Relaxed structures from a DFT study of these cases:
- Ga on In's site with added H near the interface of amorphous Al2O3 on bixbyite In2O3(001)
- Ga on In's site near the interface of amorphous Al2O3 on bixbyite In2O3(001)

They can include metastable forms and reference structures, such as a clean host or a free molecule. Learned potentials proposed many of the starting structures, and made any amorphous part.

A periodic cell (Al44GaHIn47O138, charge +1), relaxed in r2SCAN:
231
Lattice="10.1571 0 0 0 10.1571 0 0 0 26.5713" pbc="T T T"
O 6.5 4.037 0.128
O 1.978 4.53 0.283
O 3.893 9.487 0.351
In 2.692 7.784 0.949
In 7.89 2.706 1.118
In 0.096 4.975 1.083
In 7.613 7.767 1.139
In 0.226 9.844 1.064
In 5.305 0.586 1.25
In 2.719 2.796 1.239
In 5.36 5.443 1.258
O 9.329 1.252 2.104
O 1.21 6.448 2.147
O 6.323 9.109 2.14
O 4.215 4.046 2.24
O 4.019 6.804 2.338
O 1.731 9.182 2.417
O 8.754 4.144 2.49
O 6.806 6.35 2.53
O 9.085 8.669 2.472
O 3.677 1.35 2.554
O 6.519 1.754 2.634
O 1.387 3.64 2.691
In 7.84 0.132 3.325
In 2.669 5.256 3.314
In 0.493 7.775 3.649
In 9.989 2.683 3.685
In 5.532 7.77 3.667
In 4.929 2.689 3.768
In 2.672 0.167 3.991
In 7.803 5.233 4.063
O 1.357 1.715 4.849
O 6.452 3.689 4.847
O 9.122 6.818 4.815
O 4.018 8.736 4.761
O 8.754 1.276 4.886
O 3.668 4.152 4.923
O 1.745 6.364 4.888
O 6.807 9.2 4.864
O 6.335 6.447 5.248
O 1.262 9.121 5.218
O 4.107 1.348 5.29
O 9.219 4.039 5.276
In 0.165 0.505 6.231
In 2.695 2.718 6.229
In 7.785 2.699 6.234
In 5.232 4.911 6.248
In 0.175 5.595 6.218
In 2.688 7.789 6.211
In 7.772 7.786 6.21
In 5.241 9.973 6.202
O 6.344 1.365 7.194
O 1.275 4.059 7.233
O 4.114 6.452 7.206
O 9.202 9.125 7.196
O 1.721 1.302 7.602
O 6.812 4.123 7.589
O 8.751 6.368 7.579
O 6.428 8.749 7.632
O 3.66 9.214 7.551
O 9.113 1.744 7.676
O 4.024 3.68 7.701
O 1.354 6.832 7.652
In 7.765 0.154 8.396
In 2.682 5.264 8.435
In 4.889 7.799 8.75
In 0.5 2.725 8.771
In 5.571 2.703 8.775
In 9.968 7.772 8.774
In 2.688 0.17 9.098
In 7.808 5.239 9.103
O 6.789 1.255 9.942
O 4.005 1.751 9.942
O 6.45 6.821 9.861
O 1.333 8.773 9.893
O 9.198 3.699 9.972
O 1.646 4.241 10.042
O 3.662 6.386 9.957
O 8.733 9.197 9.955
O 6.41 4.058 10.338
O 4.092 9.151 10.322
O 1.24 1.373 10.364
O 9.274 6.357 10.385
In 7.813 2.651 11.222
Ga 0.211 4.924 11.201
In 5.175 0.534 11.334
In 2.632 2.698 11.336
In 5.234 5.598 11.271
In 2.678 7.801 11.276
In 7.741 7.805 11.292
In 0.13 9.999 11.317
H 8.057 5.089 12.022
O 4.091 4.032 12.144
O 1.175 6.358 12.24
O 6.276 9.13 12.25
O 9.179 1.444 12.415
O 8.694 4.466 12.436
O 6.429 1.839 12.623
O 1.178 3.698 12.639
O 6.829 6.321 12.607
O 4.016 6.858 12.683
O 9.094 8.804 12.663
O 1.681 9.141 12.665
O 3.589 1.307 12.844
In 2.673 5.257 13.336
In 7.648 0.142 13.458
In 0.403 7.69 13.778
In 4.902 2.732 13.851
In 5.494 7.741 13.938
In 10.069 2.665 13.97
In 2.572 0.018 14.286
In 7.839 5.351 14.289
O 3.74 4.21 14.769
O 8.907 7.018 14.885
O 6.965 8.951 14.898
O 4.16 9.02 15.009
O 1.093 1.363 15.092
O 6.707 3.573 15.093
O 8.694 1.133 15.209
O 5.81 1.221 15.171
O 9.357 4.168 15.248
O 2.061 6.27 15.192
O 6.035 6.122 15.266
O 1.093 8.872 15.438
Al 7.244 1.992 15.787
Al 8.006 8.107 15.979
Al 0.001 0.146 16.116
Al 4.794 0.12 16.091
O 3.363 1.149 16.267
Al 6.005 4.725 16.296
Al 3.02 4.901 16.252
O 1.57 3.829 16.38
Al 1.641 7.288 16.647
Al 0.04 4.75 16.702
Al 1.938 2.065 16.753
O 9.138 9.072 16.954
O 4.594 4.062 17.095
O 0.087 6.477 17.179
O 7.475 4.856 17.377
O 7.074 7.577 17.356
O 0.646 1.059 17.541
O 7.282 2.051 17.544
O 2.828 6.103 17.589
O 5.598 9.873 17.574
O 1.457 8.479 18.017
O 9.755 3.904 18.285
Al 7.996 3.438 18.426
Al 7.615 6.3 18.407
Al 9.868 8.136 18.393
O 2.443 2.777 18.457
Al 4.165 3.186 18.563
Al 5.86 8.27 18.581
Al 6.506 0.796 18.72
O 4.139 7.965 18.942
Al 0.764 0.702 19.291
Al 1.087 3.59 19.345
Al 2.611 8.708 19.337
O 5.005 1.795 19.365
Al 3.321 6.194 19.373
O 6.225 6.582 19.392
O 8.917 6.943 19.458
O 4.28 4.559 19.646
O 6.818 9.392 19.606
O 9.747 9.534 19.624
O 6.928 3.913 19.712
O 2.468 0.26 19.754
O 7.717 1.448 20.014
O 0.307 2.197 20.171
O 1.862 4.905 20.207
O 2.114 7.33 20.296
Al 5.951 5.326 20.604
Al 8.236 9.836 20.669
Al 3.95 1.008 20.777
Al 6.51 2.57 20.918
O 4.305 6.261 21.212
Al 8.582 6.786 21.27
Al 3.721 4.242 21.424
O 3.119 2.481 21.503
Al 9.294 2.277 21.585
Al 1.673 6.17 21.636
O 5.56 1.227 21.73
O 7.322 5.679 21.737
O 5.469 3.945 21.785
O 7.911 8.374 21.805
O 3.757 9.501 21.77
O 9.181 0.545 22.018
O 10.067 6.12 22.01
O 7.783 2.958 22.096
Al 4.007 7.72 22.194
O 0.173 3.397 22.514
O 2.504 4.683 22.66
Al 1.854 2.866 22.82
O 1.51 0.981 22.941
O 2.416 7.357 22.861
Al 6.961 4.243 23.089
Al 2.952 0.001 23.203
Al 0.022 0.086 23.403
Al 9.98 4.961 23.414
Al 6.96 8.301 23.352
Al 5.751 1.194 23.479
O 5.236 7.745 23.491
O 0.129 8.581 23.956
O 6.921 10.03 23.984
O 4.126 0.934 24.119
O 6.188 2.739 24.163
O 8.453 4.676 24.174
O 6.143 5.398 24.172
O 7.969 7.382 24.443
Al 1.776 7.715 24.541
O 1.686 3.168 24.603
O 0.879 5.883 24.569
O 2.516 9.361 24.66
O 9.513 1.07 24.782
Al 4.851 6.371 24.891
Al 2.349 4.887 25.172
O 4.129 4.597 25.305
Al 7.509 5.8 25.268
Al 7.946 0.367 25.378
Al 9.468 7.784 25.399
O 3.154 6.822 25.454
Al 0.492 2.267 25.574
Al 5.292 3.283 25.575
Al 3.251 0.486 25.751
O 6.04 6.746 26.294
O 0.897 8.086 26.33
O 8.63 9.161 26.311
O 4.243 2.022 26.436
O 1.614 1.185 26.53
O 6.965 1.185 26.525
O 8.81 6.349 26.55
O 9.613 3.237 26.565

A periodic cell (Al44GaHIn47O138, charge +1), relaxed in r2SCAN:
231
Lattice="10.1571 0 0 0 10.1571 0 0 0 26.5713" pbc="T T T"
O 6.498 4.03 0.134
O 1.978 4.531 0.279
O 3.893 9.485 0.348
In 2.696 7.779 0.947
In 7.891 2.699 1.118
In 0.095 4.971 1.079
In 7.614 7.76 1.139
In 0.229 9.838 1.062
In 5.308 0.579 1.246
In 2.72 2.792 1.233
In 5.362 5.438 1.257
O 9.33 1.242 2.101
O 1.21 6.44 2.149
O 6.324 9.1 2.142
O 4.216 4.04 2.239
O 4.021 6.798 2.338
O 1.733 9.172 2.417
O 8.758 4.136 2.494
O 6.811 6.34 2.536
O 9.088 8.655 2.478
O 3.679 1.342 2.551
O 6.522 1.743 2.633
O 1.39 3.631 2.69
In 7.841 0.119 3.322
In 2.671 5.247 3.31
In 9.993 2.67 3.681
In 0.494 7.761 3.653
In 5.541 7.756 3.671
In 4.933 2.678 3.762
In 2.68 0.153 3.988
In 7.806 5.219 4.068
O 1.361 1.697 4.842
O 6.455 3.674 4.845
O 9.129 6.801 4.841
O 4.026 8.72 4.763
O 8.758 1.26 4.878
O 3.673 4.14 4.92
O 1.748 6.347 4.891
O 6.818 9.182 4.869
O 1.271 9.1 5.216
O 4.117 1.333 5.288
O 9.222 4.023 5.281
O 6.343 6.432 5.262
In 0.164 0.476 6.216
In 2.703 2.704 6.22
In 7.787 2.675 6.229
In 0.183 5.575 6.227
In 2.698 7.768 6.212
In 7.78 7.767 6.228
In 5.249 9.957 6.202
In 5.232 4.892 6.251
O 6.355 1.34 7.2
O 1.285 4.04 7.228
O 4.115 6.428 7.219
O 9.215 9.098 7.206
O 3.669 9.192 7.55
O 1.732 1.271 7.579
O 6.816 4.104 7.576
O 8.769 6.345 7.639
O 6.438 8.733 7.638
O 9.12 1.704 7.657
O 4.021 3.664 7.707
O 1.366 6.811 7.657
In 7.776 0.131 8.42
In 2.677 5.246 8.466
In 0.51 2.678 8.734
In 4.905 7.773 8.745
In 5.579 2.68 8.767
In 9.997 7.751 8.787
In 2.702 0.166 9.087
In 7.787 5.206 9.114
O 4.015 1.739 9.935
O 9.127 3.614 9.9
O 6.489 6.799 9.854
O 1.358 8.764 9.91
O 6.804 1.248 9.957
O 1.594 4.183 10.033
O 3.663 6.393 9.98
O 8.745 9.125 9.959
O 6.372 4.043 10.316
O 4.14 9.164 10.299
O 1.25 1.367 10.353
O 9.419 6.293 10.52
Ga 0.03 4.584 11.2
In 5.195 0.54 11.343
In 2.662 2.697 11.322
In 7.754 2.679 11.295
In 5.248 5.593 11.279
In 7.744 7.767 11.328
In 2.757 7.899 11.308
In 0.133 9.994 11.325
H 0.394 6.659 11.551
O 4.098 4.046 12.15
O 1.131 6.564 12.245
O 6.277 9.121 12.247
O 9.17 1.37 12.381
O 8.79 4.156 12.546
O 1.243 3.762 12.626
O 6.771 6.358 12.612
O 6.402 1.813 12.658
O 3.975 6.86 12.703
O 9.109 8.765 12.665
O 1.695 9.208 12.685
O 3.592 1.338 12.837
In 2.674 5.266 13.334
In 7.663 0.123 13.453
In 4.897 2.747 13.877
In 9.973 2.75 13.906
In 0.407 7.781 13.894
In 5.487 7.747 13.957
In 7.872 5.32 14.125
In 2.556 0.105 14.305
O 3.732 4.242 14.773
O 8.887 7.004 14.87
O 6.955 8.97 14.903
O 4.14 9.045 15.003
O 1.043 1.462 15.069
O 6.705 3.585 15.069
O 2.03 6.341 15.148
O 8.663 1.145 15.198
O 5.777 1.25 15.206
O 6.078 6.141 15.241
O 9.33 4.198 15.294
O 1.106 8.97 15.476
Al 7.229 2.011 15.786
Al 7.986 8.09 15.968
Al 4.766 0.136 16.1
Al 10.115 0.213 16.109
O 3.324 1.174 16.241
Al 6.048 4.756 16.271
Al 3.041 4.924 16.263
O 1.573 3.897 16.396
Al 1.905 2.118 16.725
Al 0.025 4.796 16.71
Al 1.665 7.325 16.662
O 9.125 9.085 16.929
O 4.62 4.097 17.083
O 0.103 6.526 17.181
O 7.48 4.881 17.389
O 7.056 7.596 17.362
O 0.624 1.106 17.532
O 7.287 2.074 17.546
O 2.853 6.151 17.57
O 5.57 9.897 17.586
O 1.462 8.514 18.025
O 9.761 3.942 18.299
O 2.452 2.803 18.44
Al 8.002 3.465 18.425
Al 7.601 6.323 18.415
Al 9.865 8.157 18.372
Al 4.176 3.214 18.547
Al 5.854 8.296 18.587
Al 6.507 0.82 18.716
O 4.136 7.989 18.959
Al 0.762 0.723 19.276
Al 1.095 3.608 19.341
O 5.01 1.825 19.364
Al 3.34 6.226 19.374
O 6.22 6.609 19.408
Al 2.605 8.732 19.354
O 8.914 6.964 19.452
O 4.288 4.585 19.634
O 6.819 9.416 19.602
O 9.743 9.556 19.608
O 6.933 3.931 19.716
O 2.466 0.287 19.753
O 7.721 1.467 20.016
O 0.311 2.215 20.164
O 1.881 4.912 20.215
O 2.108 7.34 20.293
Al 5.951 5.338 20.605
Al 8.239 9.851 20.662
Al 3.946 1.03 20.77
Al 6.505 2.586 20.913
O 4.298 6.274 21.211
Al 8.582 6.798 21.262
Al 3.709 4.261 21.413
O 3.114 2.497 21.499
Al 9.288 2.288 21.572
Al 1.674 6.182 21.635
O 5.555 1.24 21.726
O 7.321 5.693 21.741
O 5.461 3.959 21.781
O 7.913 8.387 21.799
O 3.754 9.511 21.764
O 9.184 0.556 22.012
O 10.067 6.13 22.005
O 7.778 2.967 22.096
Al 4.008 7.732 22.195
O 0.17 3.405 22.509
O 2.502 4.695 22.669
Al 1.851 2.876 22.816
O 1.511 0.99 22.941
O 2.415 7.369 22.859
Al 6.959 4.251 23.087
Al 2.953 0.01 23.199
Al 6.962 8.307 23.346
Al 0.021 0.094 23.397
Al 9.979 4.969 23.408
Al 5.753 1.201 23.474
O 5.238 7.752 23.49
O 0.13 8.59 23.956
O 6.923 10.036 23.979
O 4.13 0.937 24.117
O 6.187 2.745 24.162
O 8.453 4.683 24.172
O 6.143 5.404 24.174
O 7.969 7.39 24.441
Al 1.776 7.721 24.537
O 1.683 3.172 24.601
O 0.876 5.891 24.567
O 2.518 9.366 24.656
O 9.512 1.072 24.78
Al 4.852 6.375 24.892
Al 2.348 4.889 25.166
O 4.13 4.601 25.311
Al 7.512 5.808 25.262
Al 7.947 0.365 25.376
Al 9.471 7.787 25.396
O 3.155 6.826 25.451
Al 0.492 2.267 25.572
Al 5.291 3.284 25.575
Al 3.254 0.486 25.747
O 6.043 6.746 26.297
O 0.899 8.088 26.331
O 8.632 9.161 26.314
O 4.244 2.019 26.435
O 1.616 1.185 26.529
O 6.965 1.181 26.524
O 8.812 6.35 26.547
O 9.613 3.234 26.566

A periodic cell (Al44GaHIn47O138, charge +1), relaxed in r2SCAN:
231
Lattice="10.1571 0 0 0 10.1571 0 0 0 26.5713" pbc="T T T"
O 6.492 4.025 0.135
O 1.973 4.534 0.268
O 3.887 9.483 0.348
In 2.689 7.775 0.936
In 7.885 2.698 1.113
In 0.09 4.972 1.065
In 7.602 7.761 1.125
In 0.22 9.837 1.051
In 5.3 0.582 1.242
In 2.713 2.798 1.222
In 5.349 5.437 1.247
O 9.324 1.244 2.1
O 1.203 6.437 2.145
O 6.316 9.103 2.134
O 4.205 4.045 2.243
O 4.011 6.799 2.335
O 1.723 9.173 2.407
O 3.669 1.35 2.545
O 8.753 4.138 2.488
O 6.798 6.343 2.522
O 9.075 8.66 2.465
O 6.51 1.748 2.631
O 1.386 3.631 2.685
In 7.832 0.124 3.312
In 2.66 5.249 3.311
In 0.481 7.764 3.635
In 9.983 2.678 3.674
In 5.528 7.765 3.657
In 4.919 2.684 3.759
In 2.663 0.168 3.971
In 7.804 5.232 4.05
O 4.014 8.742 4.746
O 6.448 3.686 4.832
O 9.116 6.814 4.816
O 8.742 1.274 4.873
O 1.347 1.714 4.851
O 3.656 4.148 4.935
O 1.736 6.349 4.895
O 6.802 9.196 4.859
O 6.339 6.444 5.24
O 1.25 9.118 5.194
O 4.098 1.344 5.283
O 9.22 4.031 5.281
In 0.142 0.484 6.206
In 2.692 2.7 6.231
In 7.765 2.691 6.221
In 5.249 4.904 6.236
In 0.155 5.593 6.224
In 2.68 7.81 6.185
In 7.767 7.785 6.212
In 5.239 9.973 6.195
O 6.326 1.366 7.198
O 4.134 6.475 7.174
O 9.195 9.117 7.195
O 1.256 4.046 7.306
O 3.652 9.214 7.542
O 1.703 1.283 7.588
O 6.822 4.127 7.585
O 8.752 6.367 7.592
O 1.348 6.849 7.628
O 6.419 8.751 7.627
O 9.081 1.718 7.651
O 4.025 3.682 7.694
In 2.708 5.305 8.31
In 7.745 0.147 8.414
In 0.442 2.655 8.741
In 5.585 2.714 8.793
In 4.885 7.804 8.755
In 9.962 7.771 8.79
In 2.697 0.175 9.095
In 7.812 5.245 9.125
O 6.425 6.821 9.849
O 1.333 8.791 9.892
O 8.726 9.184 9.948
O 6.822 1.298 9.954
O 4.006 1.75 9.95
O 9.285 3.724 9.977
O 3.614 6.351 9.959
O 1.718 4.476 10.179
O 1.243 1.42 10.342
O 6.424 4.066 10.326
O 4.097 9.152 10.313
O 9.237 6.368 10.415
H 2.394 5.048 10.591
In 5.217 0.54 11.328
In 7.833 2.732 11.299
In 5.26 5.6 11.291
In 2.675 7.833 11.299
In 7.736 7.78 11.312
In 0.112 10.003 11.318
In 2.657 2.604 11.435
Ga 0.033 4.939 11.379
O 4.085 4.04 12.119
O 6.284 9.138 12.236
O 1.138 6.351 12.286
O 9.181 1.388 12.385
O 6.428 1.846 12.634
O 8.82 4.232 12.579
O 6.776 6.369 12.62
O 1.282 3.669 12.667
O 3.991 6.862 12.673
O 9.094 8.781 12.657
O 1.676 9.171 12.658
O 3.628 1.279 12.864
In 2.675 5.259 13.368
In 7.66 0.134 13.455
In 0.391 7.707 13.799
In 4.925 2.732 13.881
In 10.004 2.741 13.923
In 5.494 7.733 13.945
In 7.865 5.316 14.155
In 2.553 0.034 14.312
O 3.761 4.214 14.774
O 8.901 6.987 14.869
O 6.966 8.949 14.891
O 4.155 9.021 15.008
O 1.063 1.41 15.068
O 6.714 3.569 15.08
O 8.679 1.127 15.197
O 5.81 1.224 15.193
O 6.075 6.125 15.248
O 2.109 6.291 15.212
O 9.33 4.166 15.318
O 1.091 8.898 15.431
Al 7.252 1.999 15.791
Al 8 8.078 15.961
Al 4.786 0.121 16.091
Al 10.133 0.174 16.095
O 3.345 1.151 16.245
Al 6.047 4.738 16.278
Al 3.05 4.914 16.266
O 1.587 3.863 16.393
Al 1.921 2.087 16.724
Al 0.043 4.766 16.72
Al 1.67 7.295 16.661
O 9.135 9.066 16.929
O 4.626 4.078 17.091
O 0.108 6.499 17.186
O 7.482 4.864 17.393
O 7.066 7.584 17.357
O 0.637 1.075 17.525
O 7.299 2.058 17.55
O 2.853 6.114 17.609
O 5.587 9.884 17.581
O 1.469 8.499 18.011
O 9.772 3.926 18.313
O 2.457 2.78 18.45
Al 8.01 3.453 18.428
Al 7.606 6.31 18.41
Al 9.872 8.136 18.368
Al 4.18 3.198 18.552
Al 5.863 8.284 18.581
Al 6.516 0.805 18.716
O 4.146 7.983 18.962
Al 0.766 0.704 19.271
Al 2.607 8.713 19.343
O 5.016 1.808 19.367
Al 1.106 3.586 19.353
Al 3.365 6.217 19.38
O 6.221 6.591 19.402
O 8.916 6.948 19.451
O 4.297 4.566 19.642
O 6.826 9.4 19.601
O 9.751 9.535 19.608
O 6.938 3.913 19.72
O 2.469 0.266 19.753
O 7.727 1.45 20.022
O 0.315 2.191 20.167
O 1.895 4.873 20.254
O 2.11 7.319 20.285
Al 5.953 5.318 20.601
Al 8.246 9.834 20.659
Al 3.946 1.014 20.768
Al 6.504 2.569 20.914
O 4.299 6.264 21.208
Al 8.581 6.783 21.258
Al 3.701 4.246 21.414
O 3.113 2.48 21.503
Al 9.286 2.272 21.568
Al 1.675 6.169 21.634
O 5.553 1.225 21.727
O 7.321 5.679 21.74
O 5.459 3.946 21.785
O 7.914 8.372 21.798
O 3.754 9.5 21.767
O 9.183 0.54 22.013
O 10.067 6.117 22.002
O 7.776 2.951 22.1
Al 4.006 7.722 22.19
O 0.169 3.392 22.506
O 2.515 4.68 22.698
Al 1.85 2.862 22.818
O 1.508 0.979 22.944
O 2.414 7.357 22.854
Al 6.954 4.239 23.082
Al 2.951 0.001 23.198
Al 6.96 8.296 23.34
Al 0.02 0.083 23.396
Al 9.973 4.958 23.402
Al 5.748 1.191 23.473
O 5.236 7.739 23.487
O 0.127 8.578 23.953
O 6.916 10.025 23.978
O 4.125 0.929 24.119
O 6.185 2.732 24.164
O 8.45 4.671 24.17
O 6.138 5.39 24.173
O 7.966 7.379 24.437
Al 1.772 7.712 24.531
O 1.679 3.158 24.603
O 0.868 5.884 24.564
O 2.514 9.357 24.656
O 9.507 1.062 24.78
Al 4.849 6.37 24.885
Al 2.345 4.879 25.146
O 4.128 4.597 25.32
Al 7.509 5.798 25.257
Al 7.941 0.358 25.371
O 3.152 6.822 25.444
Al 9.468 7.775 25.389
Al 0.484 2.258 25.569
Al 5.288 3.279 25.572
Al 3.246 0.48 25.744
O 6.038 6.744 26.291
O 0.892 8.08 26.328
O 8.627 9.152 26.305
O 4.239 2.017 26.433
O 1.609 1.179 26.528
O 6.964 1.173 26.525
O 8.806 6.342 26.544
O 9.608 3.228 26.564

A periodic cell (Al44GaHIn47O138, charge +1), relaxed in HSE06:
231
Lattice="10.1571 0 0 0 10.1571 0 0 0 26.5713" pbc="T T T"
O 9.591 3.234 0.004
O 6.447 3.999 0.179
O 1.954 4.503 0.277
O 3.875 9.499 0.367
In 2.685 7.792 0.956
In 7.875 2.698 1.127
In 0.087 4.962 1.092
In 0.216 9.849 1.081
In 7.616 7.768 1.151
In 5.297 0.584 1.254
In 2.716 2.795 1.251
In 5.361 5.443 1.276
O 9.317 1.251 2.117
O 6.319 9.104 2.142
O 1.197 6.438 2.153
O 4.197 4.056 2.256
O 4.011 6.804 2.337
O 1.717 9.18 2.425
O 8.745 4.139 2.496
O 6.801 6.354 2.538
O 9.078 8.674 2.485
O 3.67 1.352 2.564
O 6.502 1.74 2.643
O 1.38 3.636 2.699
In 7.83 0.134 3.333
In 2.656 5.254 3.32
In 9.982 2.682 3.691
In 0.486 7.771 3.652
In 5.527 7.774 3.67
In 4.919 2.691 3.773
In 2.666 0.168 3.998
In 7.798 5.233 4.068
O 6.444 3.692 4.849
O 9.117 6.815 4.821
O 4.015 8.739 4.764
O 8.751 1.28 4.888
O 1.351 1.712 4.856
O 3.662 4.149 4.931
O 1.736 6.366 4.889
O 6.798 9.199 4.867
O 6.33 6.447 5.248
O 1.259 9.121 5.218
O 4.1 1.348 5.293
O 9.209 4.042 5.277
In 0.159 0.505 6.231
In 2.69 2.718 6.233
In 7.779 2.702 6.234
In 5.224 4.913 6.247
In 0.168 5.596 6.221
In 2.682 7.79 6.211
In 7.765 7.787 6.21
In 5.234 9.976 6.204
O 6.342 1.367 7.192
O 1.272 4.062 7.235
O 4.104 6.452 7.206
O 9.193 9.129 7.193
O 3.654 9.213 7.55
O 1.712 1.306 7.605
O 6.805 4.125 7.587
O 8.746 6.373 7.581
O 1.346 6.831 7.647
O 6.42 8.755 7.628
O 9.11 1.744 7.671
O 4.02 3.685 7.701
In 7.76 0.159 8.39
In 2.676 5.268 8.434
In 4.882 7.802 8.745
In 0.491 2.728 8.769
In 5.567 2.708 8.77
In 9.963 7.776 8.769
In 2.684 0.173 9.096
In 7.801 5.244 9.101
O 6.785 1.267 9.932
O 4.003 1.751 9.94
O 6.442 6.824 9.855
O 1.328 8.778 9.889
O 8.731 9.199 9.942
O 9.188 3.7 9.966
O 1.636 4.244 10.036
O 3.656 6.394 9.952
O 6.403 4.066 10.329
O 4.084 9.158 10.316
O 1.238 1.379 10.36
O 9.269 6.361 10.377
In 7.8 2.66 11.217
Ga 0.207 4.929 11.198
In 5.172 0.539 11.324
In 2.629 2.707 11.33
In 5.227 5.604 11.264
In 2.675 7.808 11.272
In 7.732 7.813 11.279
In 0.125 10.006 11.303
H 8.051 5.109 12.016
O 4.078 4.044 12.138
O 1.175 6.364 12.25
O 6.28 9.143 12.235
O 9.167 1.454 12.408
O 8.681 4.479 12.423
O 6.419 1.841 12.614
O 1.175 3.702 12.635
O 6.825 6.328 12.592
O 9.088 8.817 12.639
O 4.014 6.863 12.675
O 1.673 9.149 12.654
O 3.584 1.316 12.838
In 2.675 5.263 13.339
In 7.644 0.147 13.448
In 4.894 2.726 13.845
In 0.385 7.71 13.757
In 5.497 7.742 13.926
In 10.071 2.66 13.96
In 2.57 0.015 14.275
In 7.838 5.351 14.281
O 3.745 4.209 14.762
O 8.902 7.019 14.859
O 6.968 8.947 14.877
O 4.17 9.036 14.979
O 1.082 1.351 15.077
O 6.706 3.574 15.089
O 8.683 1.13 15.2
O 5.804 1.231 15.171
O 9.354 4.16 15.231
O 2.075 6.251 15.201
O 6.048 6.121 15.252
O 1.089 8.861 15.419
Al 7.241 1.994 15.786
Al 8 8.099 15.964
Al 0.002 0.135 16.103
Al 4.79 0.123 16.08
O 3.352 1.14 16.244
Al 3.012 4.893 16.248
Al 5.997 4.724 16.283
O 1.564 3.814 16.37
Al 1.625 7.26 16.648
Al 1.935 2.055 16.744
Al 0.034 4.735 16.688
O 9.136 9.063 16.935
O 4.588 4.064 17.092
O 0.069 6.459 17.16
O 7.069 7.583 17.349
O 7.46 4.859 17.375
O 0.65 1.044 17.529
O 7.277 2.052 17.545
O 2.812 6.086 17.595
O 5.586 9.879 17.57
O 1.443 8.458 18.012
O 9.746 3.897 18.273
O 2.438 2.771 18.447
Al 7.983 3.445 18.418
Al 7.605 6.305 18.399
Al 9.852 8.142 18.383
Al 4.158 3.189 18.561
Al 5.852 8.274 18.576
Al 6.493 0.801 18.721
O 4.131 7.961 18.931
Al 0.76 0.701 19.282
Al 1.081 3.588 19.333
Al 2.601 8.699 19.328
O 4.993 1.797 19.366
Al 3.311 6.189 19.372
O 6.22 6.585 19.387
O 8.908 6.948 19.449
O 4.276 4.56 19.643
O 6.81 9.397 19.597
O 9.735 9.539 19.61
O 6.924 3.911 19.712
O 2.458 0.249 19.75
O 7.703 1.446 20.023
O 0.295 2.196 20.156
O 1.858 4.902 20.194
O 2.116 7.327 20.298
Al 5.943 5.328 20.6
Al 8.23 9.838 20.662
Al 3.936 1.01 20.78
Al 6.497 2.575 20.921
O 4.294 6.26 21.206
Al 8.574 6.788 21.263
Al 3.709 4.242 21.415
O 3.105 2.482 21.499
Al 9.278 2.274 21.573
Al 1.672 6.166 21.633
O 5.542 1.237 21.734
O 7.314 5.681 21.73
O 5.459 3.951 21.782
O 7.902 8.377 21.798
O 3.747 9.506 21.777
O 9.183 0.544 22.012
O 10.063 6.123 22
O 7.769 2.956 22.101
Al 3.996 7.719 22.192
O 0.158 3.398 22.496
O 2.486 4.68 22.643
Al 1.835 2.869 22.81
O 1.505 0.985 22.949
O 2.412 7.354 22.863
Al 6.957 4.249 23.09
Al 2.949 0.007 23.21
Al 6.948 8.315 23.346
Al 0.016 0.094 23.407
Al 9.985 4.965 23.404
Al 5.739 1.207 23.482
O 5.232 7.742 23.483
O 0.131 8.593 23.967
O 6.91 10.042 23.984
O 4.119 0.939 24.129
O 6.175 2.747 24.172
O 8.453 4.703 24.164
O 6.145 5.402 24.181
O 7.965 7.418 24.445
Al 1.776 7.715 24.544
O 1.654 3.178 24.591
O 0.884 5.886 24.561
O 2.518 9.362 24.664
O 9.501 1.075 24.784
Al 4.844 6.362 24.9
Al 2.332 4.882 25.176
Al 7.515 5.842 25.246
O 4.112 4.598 25.289
Al 7.937 0.369 25.382
Al 9.469 7.808 25.409
O 3.151 6.824 25.47
Al 0.478 2.274 25.581
Al 5.272 3.283 25.584
Al 3.237 0.49 25.758
O 6.039 6.73 26.3
O 0.895 8.097 26.341
O 8.63 9.173 26.327
O 4.223 2.021 26.444
O 1.598 1.192 26.537
O 6.958 1.175 26.537
O 8.805 6.366 26.546
